Relaxed structures: Zr3Bi on amorphous HfO2

The learned potential PET-MAD made the oxide and the electrode by melting and quenching. DFT then relaxed the atoms toward forces of 0.1 eV/Å.

A periodic stack of oxide and electrode (Bi12Hf42O84Zr34), relaxed in r2SCAN:
172
Lattice="10.5 0 0 0 10.5 0 0 0 26.1202" pbc="T T T"
O 9.654 0.531 0.033
O 6.781 1.011 0.071
O 6.1 5.156 0.053
O 3.995 3.747 0.153
O 1.35 6.259 0.183
Hf 2.916 2.021 0.294
Hf 6.219 3.073 0.739
O 8.197 3.658 0.712
O 4.053 8.817 0.961
Hf 5.273 10.458 0.975
O 9.656 5.68 1.061
O 3.699 6.355 1.13
O 1.396 8.762 1.103
Hf 5.59 7.073 1.15
O 6.747 9.052 1.165
O 9.375 8.538 1.255
Hf 10.211 3.788 1.535
O 4.663 1.883 1.628
O 2.262 0.621 1.72
O 1.883 3.23 1.713
Hf 0.012 10.29 1.709
O 7.388 6.339 1.923
Hf 0.333 7.076 1.973
Hf 3.45 4.642 2.138
O 5.461 4.429 2.257
O 10.305 1.84 2.404
O 6.912 2.33 2.696
Hf 7.824 8.33 2.799
O 8.706 10.365 2.76
O 0.689 5.112 2.994
Hf 3.023 9.361 2.962
O 4.994 10.336 2.953
O 5.601 7.67 3.09
O 1.967 7.555 3.178
Hf 1.805 1.841 3.448
Hf 7.08 4.787 3.478
O 8.904 3.794 3.627
O 9.476 7.421 3.636
O 3.449 3.102 3.748
O 0.995 10.181 3.689
Hf 8.547 1.58 3.806
Hf 5.226 1.801 3.81
O 3.581 5.603 3.839
O 3.246 0.656 4.377
O 7.39 8.982 4.597
O 5.828 3.846 4.739
O 7.154 6.327 4.704
O 0.635 2.553 4.848
O 3.594 8.602 4.824
O 6.812 1.153 4.946
Hf 0.166 4.467 4.877
Hf 2.467 6.933 5.054
Hf 5.58 7.801 5.265
O 9.215 0.639 5.457
Hf 4.005 4.317 5.472
O 0.755 7.836 5.636
O 1.945 4.974 5.673
Hf 8.777 7.244 5.714
Hf 0.349 9.813 5.713
O 4.36 6.322 6.05
O 4.158 2.34 6.149
O 9.49 5.46 6.065
O 5.334 9.805 6.239
Hf 7.46 10.08 6.298
Hf 3.693 0.453 6.374
O 7.032 7.918 6.711
O 9.243 9.02 6.676
O 1.833 10.46 6.77
Bi 1.699 5.572 9.235
Bi 6.799 5.342 9.311
Bi 6.639 0.093 9.387
Bi 9.777 2.118 9.721
Bi 3.728 2.057 9.799
Bi 9.691 8.574 10.07
Bi 3.855 8.22 10.228
Zr 6.792 2.753 10.758
Zr 9.424 5.452 10.808
Zr 4.356 5.189 11.037
Zr 6.81 7.872 10.97
Zr 1.438 3.638 11.52
Zr 1.144 0.316 11.663
Zr 1.38 7.329 11.749
Zr 8.315 0.162 11.98
Zr 5.079 0.031 12.174
Zr 9.642 2.657 12.718
Zr 7.109 5.294 12.706
Zr 3.841 2.542 12.867
Zr 9.091 7.934 13.207
Zr 4.767 7.358 13.251
Bi 2.641 5.362 13.612
Zr 6.742 2.26 13.731
Zr 10.194 5.446 13.787
Bi 2.616 0.086 14.265
Zr 6.779 9.318 14.428
Zr 9.995 0.44 14.736
Zr 1.266 8.066 14.833
Zr 1.512 2.934 15.202
Zr 5 4.501 15.255
Zr 8.865 3.614 15.676
Zr 7.12 6.613 15.734
Zr 4.628 1.557 15.836
Zr 4.169 8.386 16.051
Bi 7.425 0.839 16.485
Zr 2.467 5.701 16.532
Zr 9.343 8.967 16.552
Zr 9.873 6.245 16.788
Zr 2.081 0.552 17.457
Zr 6.763 3.554 17.621
Zr 0.718 4.075 18.021
Zr 6.283 9.014 18.016
Zr 9.723 1.633 18.053
Bi 5.002 6.151 18.085
Bi 1.526 8.201 18.062
Zr 3.76 3.178 18.327
O 10.081 5.722 18.977
O 2.857 1.173 19.361
O 7.549 4.25 19.384
Hf 8.111 6.196 19.545
O 7.382 8.131 19.669
O 5.44 9.983 19.839
O 1.553 4.044 20.136
Hf 1.153 2.017 20.23
O 9.652 1.818 20.276
O 4.222 2.96 20.591
Hf 5.888 4.244 20.668
Hf 0.801 6.096 20.696
Hf 4.3 0.804 20.854
Hf 6.786 9.188 21.228
O 6.903 5.864 21.254
O 9.344 6.067 21.302
O 2.815 6.24 21.301
O 8.669 10.071 21.338
O 2.916 9.943 21.627
O 7.238 3.249 21.803
O 0.831 7.956 21.804
O 6.417 0.688 21.932
Hf 8.399 1.566 21.893
Hf 2.815 4.122 22.006
O 2.047 2.172 22.059
O 5.086 8.247 22.274
Hf 2.927 7.958 22.405
O 4.735 4.643 22.486
O 0.902 4.953 22.461
Hf 8.371 4.888 22.624
O 7.846 8.08 22.64
Hf 9.795 8.995 22.647
O 4.275 1.259 22.924
O 0.257 0.342 23.061
O 9.415 3.006 23.062
Hf 2.472 0.495 23.425
Hf 6.274 7.559 23.813
O 8.192 0.897 23.918
O 6.898 5.527 23.881
O 2.118 6.829 23.986
Hf 5.968 1.038 24.09
O 2.774 4.161 24.082
O 2.732 9.161 24.197
O 9.431 5.531 24.313
Hf 4.816 4.7 24.533
Hf 0.981 5.2 24.496
O 9.537 8.802 24.549
Hf 10.089 1.736 24.552
O 6.317 9.53 24.562
O 5.96 2.983 24.705
O 4.615 6.883 24.878
O 1.608 1.454 24.989
O 4.202 0.771 25.421
O 7.373 7.476 25.594
O 0.193 3.48 25.661
Hf 8.14 9.572 25.699
Hf 2.702 7.699 25.805
Hf 8.09 5.617 25.915

A periodic stack of oxide and electrode (Bi12Hf42O84Zr34), relaxed in r2SCAN:
172
Lattice="10.5 0 0 0 10.5 0 0 0 25.8324" pbc="T T T"
O 2.524 8.67 0.042
Hf 4.81 6.086 0.279
Hf 0.942 1.528 0.49
Hf 7.714 4.176 0.558
O 9.144 1.391 0.698
O 7.193 9.732 0.654
Hf 3.739 3.305 0.85
O 6.828 5.93 0.866
O 9.146 7.981 0.918
O 5.198 1.67 1.031
O 5.135 7.871 1.183
O 1.612 3.688 1.278
Hf 0.926 7.947 1.259
O 0.265 9.976 1.254
Hf 3.848 9.592 1.459
Hf 7.157 7.872 1.57
O 2.411 0.565 1.688
O 4.235 5.094 1.953
O 9.236 3.998 2.196
O 7.019 3.198 2.272
O 2.726 8.185 2.457
Hf 8.837 1.879 2.636
O 0.427 2.01 2.629
O 0.536 6.328 2.551
O 7.241 0.694 2.931
O 3.797 2.837 2.886
Hf 5.576 1.819 3.103
Hf 0.616 4.206 3.145
Hf 1.022 0.146 3.34
O 7.777 6.481 3.274
O 6.745 8.733 3.315
O 4.482 10.441 3.285
O 0.599 8.636 3.568
O 9.545 0.292 3.915
Hf 7.791 4.49 4.035
Hf 4.118 4.579 3.981
O 2.208 5.144 4.087
Hf 9.768 7.191 4.184
Hf 2.375 7.291 4.254
O 4.588 6.537 4.378
O 8.434 2.638 4.517
O 5.887 3.624 4.483
O 9.746 5.152 4.456
Hf 7.68 10.182 4.67
O 2.187 0.731 4.848
Hf 6.433 7.351 4.819
O 5.814 1.141 5.121
O 0.555 3.177 5.158
O 8.44 8.328 5.158
Hf 4.109 10.27 5.326
O 3.144 8.602 5.44
O 0.782 6.931 5.505
O 7.176 5.655 5.664
O 5.978 9.139 5.74
O 3.663 3.545 5.803
Hf 2.007 2.364 6.344
Hf 9.23 2.344 6.38
Hf 5.388 2.587 6.482
Zr 0.268 5.035 6.465
O 8.288 0.344 6.556
O 3.734 1.194 6.868
O 7.278 3.087 7.132
O 0.394 1.402 7.262
Zr 8.113 5.07 7.489
Zr 6.834 9.529 7.728
Zr 9.686 0.23 8.606
Bi 9.388 7.738 8.588
Zr 4.426 0.583 8.803
Zr 0.158 3.158 8.972
Zr 7.217 2.101 9.157
Bi 4.486 8.136 9.198
Bi 4.664 3.957 9.57
Zr 6.842 6.472 9.808
Zr 1.832 6.621 9.911
Bi 1.814 1.051 10.372
Zr 7.487 9.767 10.608
Zr 9.708 5.608 10.862
Zr 10.468 8.875 11.443
Zr 9.437 1.593 11.49
Zr 4.788 1.531 11.674
Zr 2.025 3.979 11.694
Zr 7.117 4.009 11.781
Zr 4.518 6.205 11.771
Zr 3.084 9.244 11.832
Zr 7.541 6.733 12.837
Zr 1.43 6.777 12.939
Bi 5.767 9.228 13.039
Zr 1.605 1.544 13.418
Zr 9.661 4.08 13.522
Zr 8.825 9.768 13.607
Zr 7.195 1.694 13.658
Bi 4.435 3.734 13.786
Zr 4.045 7.062 14.627
Zr 1.494 9.423 14.57
Zr 4.258 0.7 14.766
Zr 9.407 7.02 14.848
Zr 1.756 4.405 15.128
Zr 7.036 4.343 15.159
Zr 9.546 1.736 15.462
Zr 6.815 9.504 15.808
Zr 1.409 7.129 16.488
Bi 1.949 1.643 16.6
Bi 9.701 4.617 16.75
Bi 6.438 6.723 16.739
Bi 9.714 9.406 16.662
Bi 6.542 1.822 16.754
Bi 3.764 9.085 16.859
Zr 4.202 3.906 17.161
O 3.799 5.283 18.779
O 1.194 7.242 18.757
O 4.005 2.534 18.995
Hf 1.817 5.305 18.961
Hf 0.906 9.197 19.364
O 0.331 0.714 19.712
O 1.261 3.501 19.686
O 6.246 4.214 19.729
Hf 5.403 6.162 19.729
O 5.021 8.11 19.727
O 9.232 9.072 19.682
Hf 2.357 1.719 19.951
Hf 5.812 2.198 20.041
O 8.118 2.31 19.999
O 2.71 10.092 19.971
O 6.365 0.235 20.185
Hf 8.935 0.515 20.365
O 9.658 5.196 20.453
O 7.291 6.358 20.648
Hf 4.706 9.742 20.701
Hf 7.873 4.269 21.034
Hf 9.107 7.392 20.962
O 2.03 5.591 21.055
O 4.105 1.383 21.253
O 0.522 8.592 21.27
Hf 0.57 4.152 21.585
O 4.721 6.201 21.628
O 1.706 2.339 21.884
O 6.527 2.773 21.874
O 7.816 8.424 21.99
O 9.709 0.496 22.227
O 9.337 3.318 22.363
O 5.012 8.941 22.515
O 9.663 6.492 22.696
Hf 6.389 7.222 22.705
Hf 3.053 5.87 22.811
O 6.986 5.148 22.879
Hf 0.653 9.607 22.993
O 3.965 3.878 23.062
Hf 3.226 1.914 23.202
O 2.199 7.702 23.198
O 2.549 10.392 23.264
O 1.373 4.751 23.384
Hf 5.908 3.597 23.564
Hf 9.26 1.921 23.849
O 5.148 1.636 23.895
Hf 3.61 8.791 24.096
O 4.589 6.895 24.17
O 7.969 0.368 24.315
O 10.004 8.714 24.331
Hf 9.21 6.838 24.54
O 7.311 7.419 24.492
O 0.208 0.536 24.619
O 7.516 2.831 24.801
O 0.093 2.94 24.998
O 2.68 2.181 25.222
Hf 6.233 0.739 25.342
Hf 1.019 4.716 25.366
O 9.241 5.029 25.437
O 4.71 9.947 25.413
O 3.063 5.092 25.473
O 5.481 4.118 25.614
O 0.663 6.667 25.576
Hf 9.113 9.899 25.781

A periodic stack of oxide and electrode (Bi12Hf42O84Zr34), relaxed in r2SCAN:
172
Lattice="10.5 0 0 0 10.5 0 0 0 26.3412" pbc="T T T"
Hf 5.639 1.608 0.205
Hf 8.271 9.262 0.225
Hf 5.406 6.627 0.425
O 9.775 7.943 0.505
O 1.868 0.034 0.559
O 7.101 5.504 0.945
O 4.414 0.032 0.991
O 1.448 5.25 0.987
O 2.25 2.615 1.182
O 1.657 8 1.172
O 6.743 8.322 1.231
O 7.017 0.499 1.259
O 9.488 4.613 1.424
O 10.207 1.983 1.522
O 4.197 5.187 1.469
O 4.258 7.967 1.721
O 5.108 2.636 1.873
O 9.253 9.916 2.016
Hf 2.781 6.551 2.147
Hf 0.738 3.645 2.214
Hf 2.641 0.825 2.36
Hf 8.495 1.242 2.509
Hf 0.018 8.409 2.468
Hf 5.707 9.581 2.486
Hf 8.018 5.237 2.827
O 1.346 9.939 3.107
O 8.084 3.197 3.224
Hf 4.583 4.021 3.174
O 2.512 4.415 3.183
O 8.972 7.02 3.179
O 1.197 6.936 3.416
O 4.116 0.058 3.549
O 6.027 5.449 3.473
O 7.189 10.491 3.728
O 1.717 1.869 3.887
O 0.103 4.241 4.043
O 5.393 8.465 4.2
O 9.461 1.285 4.288
O 3.587 6.278 4.3
O 10.14 8.86 4.604
O 4.355 2.832 4.838
Hf 1.596 5.505 4.787
Hf 0.529 0.146 4.901
O 8.323 5.238 4.963
Hf 9.018 3.254 5.183
Hf 5.29 6.653 5.2
Hf 9.155 7.148 5.221
Hf 4.271 9.739 5.468
O 7.378 2.151 5.743
Hf 7.717 10.394 5.666
O 2.414 0.189 5.796
O 7.685 8.312 5.845
Hf 2.511 2.362 5.883
O 5.591 4.903 6.11
O 0.238 6.189 6.103
O 5.772 0.153 6.222
O 0.244 2.626 6.269
O 2.31 4.343 6.255
Hf 5.668 2.993 6.497
O 9.608 0.156 6.591
O 4.347 7.971 6.566
O 3.963 2.247 7.32
Zr 0.731 4.358 7.697
Zr 10.368 1.4 8.181
Bi 8.012 3.682 8.479
Zr 4.237 8.003 8.743
Bi 2.054 10.052 9
Bi 4.579 5.205 9.074
Zr 2.992 2.51 9.164
Bi 6.874 9.184 9.267
Bi 0.058 6.645 9.56
Zr 7.444 6.322 10.242
Zr 7.831 1.265 10.513
Zr 10.237 3.601 10.458
Zr 4.591 0.183 10.647
Zr 9.316 8.979 11.063
Zr 5.85 3.607 11.2
Zr 2.328 5.093 11.209
Zr 2.011 8.305 11.502
Zr 0.786 0.874 11.554
Zr 4.586 6.779 11.853
Bi 3.361 2.231 12.325
Zr 9.988 6.396 12.497
Zr 6.456 9.089 12.569
Zr 8.328 3.656 13.024
Bi 8.774 0.574 13.198
Zr 6.986 6.117 13.245
Zr 0.963 3.639 13.525
Zr 3.528 9.792 13.493
Zr 6.051 1.58 13.849
Zr 4.293 4.515 14.025
Zr 0.339 9.125 14.046
Zr 2.004 6.477 14.157
Zr 2.149 1.254 15.096
Zr 5.252 7.28 15.204
Zr 9.522 5.368 15.326
Zr 8.018 9.05 15.343
Zr 9.518 2.371 15.541
Zr 6.833 4.083 15.885
Zr 5.168 10.124 15.861
Bi 2.665 8.633 16.273
Zr 1.574 4.27 16.359
Bi 4.319 2.643 16.59
Zr 0.085 7.414 17.136
Bi 10.306 10.426 17.06
Bi 7.33 1.172 17.285
Bi 7.4 6.754 17.339
Zr 9.165 4.375 18.164
O 0.438 7.612 19.21
O 9.603 3.177 19.834
O 3.17 9.138 19.805
Hf 1.243 9.433 19.761
O 1.4 1.113 19.96
O 8.926 5.651 20.048
O 3.635 3.739 20.095
O 6.801 8.876 20.105
O 4.712 0.908 20.184
O 6.793 3.546 20.402
O 5.081 6.912 20.4
Hf 7.096 6.89 20.466
O 9.911 10.007 20.59
O 8.001 1.11 20.782
Hf 10.037 1.521 20.784
Hf 3.056 1.976 20.77
Hf 4.841 9.231 20.826
Hf 3.756 5.463 20.99
Hf 0.128 6.665 20.986
Hf 6.155 1.868 21.247
O 1.864 5.784 21.261
Hf 8.412 4.051 21.424
Hf 8.102 9.651 21.571
O 8.973 7.699 21.742
O 1.175 8.425 21.682
O 2.862 0.382 22.127
O 7.25 5.61 22.052
O 6.077 10.424 22.19
O 1.91 2.847 22.394
O 4.55 2.373 22.524
O 9.682 2.605 22.459
O 9.906 5.278 22.543
O 6.748 8.038 22.585
O 4.111 8.57 22.61
O 4.482 5.056 22.708
O 7.131 2.843 23.001
O 8.708 0.022 23.206
Hf 2.251 9.263 23.163
Hf 0.604 3.862 23.557
Hf 8.171 6.745 23.555
Hf 3.078 1.599 23.837
Hf 5.573 4.023 23.907
Hf 5.772 9.223 23.966
O 1.313 0.439 24.209
Hf 8.262 1.564 24.317
O 7.165 5.262 24.529
O 3.808 10.261 24.596
O 1.664 5.26 24.68
O 1.837 8.213 24.869
O 7.63 8.257 24.89
O 6.565 0.402 24.967
O 1.829 2.8 25.026
O 9.726 3.078 24.997
O 9.568 6.019 25.069
O 4.412 2.667 25.168
O 4.75 5.184 25.399
O 4.918 8.084 25.429
O 9.304 0.463 25.769
O 7.186 2.842 25.854
Hf 0.85 6.775 25.913
Hf 0.651 1.321 26.017
Hf 8.433 4.543 26.014
Hf 2.988 4.391 26.078
Hf 3.232 8.945 26.327
